Relaxed surfaces of Hf3AlN (Cmcm)

Miller indices refer to the conventional cell with roughly a = 3.3 Å, b = 11.3 Å, c = 8.8 Å. A slab's termination, or an adsorbate's site, needn't be the most stable one. Unless it was free, the lattice is the bulk crystal's, which may come from another functional.

A (130) slab (6 Al, 18 Hf and 6 N atoms), relaxed in RPBE:
30
Lattice="7.6201 0 0 0 8.959 0 0 0 21.244" pbc="T T F"
Al 2.146 6.719 7.482
Hf 7.506 4.816 7.85
Hf 7.506 8.622 7.85
Hf 5.028 6.719 8.001
N 5.419 0.033 8.134
N 5.419 4.446 8.134
Al 1.066 2.24 8.218
Hf 3.314 0.405 8.48
Hf 3.314 4.075 8.48
Hf 5.837 2.24 8.686
Al 0.035 6.719 9.849
Hf 2.848 6.719 10.264
Hf 5.488 4.945 10.535
Hf 5.488 8.494 10.535
N 3.221 0 10.622
N 3.221 4.479 10.622
Hf 0.954 0.465 10.709
Hf 0.954 4.014 10.709
Hf 3.594 2.24 10.98
Al 6.406 2.24 11.395
Hf 0.605 6.719 12.558
Hf 3.127 4.884 12.764
Hf 3.127 8.554 12.764
Al 5.376 6.719 13.026
N 1.022 4.513 13.11
N 1.022 8.926 13.11
Hf 1.414 2.24 13.243
Hf 6.556 0.337 13.394
Hf 6.556 4.143 13.394
Al 4.296 2.24 13.762

A (130) slab with N added as an adsorbate (6 Al, 18 Hf and 7 N atoms), relaxed in RPBE with the first 16 atoms held:
31
Lattice="7.6201 0 0 0 8.959 0 0 0 21.244" pbc="T T F"
Al 2.146 6.719 6.232
Hf 7.506 4.816 6.6
Hf 7.506 8.622 6.6
Hf 5.028 6.719 6.751
N 5.419 0.033 6.884
N 5.419 4.446 6.884
Al 1.066 2.24 6.968
Hf 3.314 0.405 7.23
Hf 3.314 4.075 7.23
Hf 5.837 2.24 7.436
Al 0.035 6.719 8.599
Hf 2.848 6.719 9.014
Hf 5.488 4.945 9.285
Hf 5.488 8.494 9.285
N 3.221 0 9.372
N 3.221 4.479 9.372
Hf 0.954 0.47 9.453
Hf 0.954 4.009 9.453
Hf 3.61 2.24 9.692
Al 6.433 2.24 10.112
Hf 0.615 6.719 11.304
Hf 3.135 4.837 11.532
Hf 3.135 8.602 11.532
Al 5.324 6.719 11.715
N 1.02 4.548 11.857
N 1.02 8.89 11.857
Hf 1.255 2.24 12.03
Hf 6.558 0.276 12.222
Hf 6.558 4.203 12.222
Al 4.177 2.24 12.521
N 6.825 2.24 12.823

A (130) slab with N added as an adsorbate (6 Al, 18 Hf and 7 N atoms), relaxed in RPBE with the first 16 atoms held:
31
Lattice="7.6201 0 0 0 8.959 0 0 0 21.244" pbc="T T F"
Al 2.146 6.719 6.232
Hf 7.506 4.816 6.6
Hf 7.506 8.622 6.6
Hf 5.028 6.719 6.751
N 5.419 0.033 6.884
N 5.419 4.446 6.884
Al 1.066 2.24 6.968
Hf 3.314 0.405 7.23
Hf 3.314 4.075 7.23
Hf 5.837 2.24 7.436
Al 0.035 6.719 8.599
Hf 2.848 6.719 9.014
Hf 5.488 4.945 9.285
Hf 5.488 8.494 9.285
N 3.221 0 9.372
N 3.221 4.479 9.372
Hf 0.925 0.49 9.434
Hf 0.925 3.989 9.434
Hf 3.594 2.24 9.688
Al 6.377 2.24 10.131
Hf 0.684 6.719 11.379
Hf 3.13 4.721 11.528
N 2.794 6.719 11.476
Hf 3.13 8.718 11.528
Al 5.385 6.719 11.635
N 0.978 0.026 11.846
N 0.978 4.453 11.846
Hf 1.325 2.24 12.003
Hf 6.483 0.333 12.122
Hf 6.483 4.146 12.122
Al 4.308 2.24 12.6
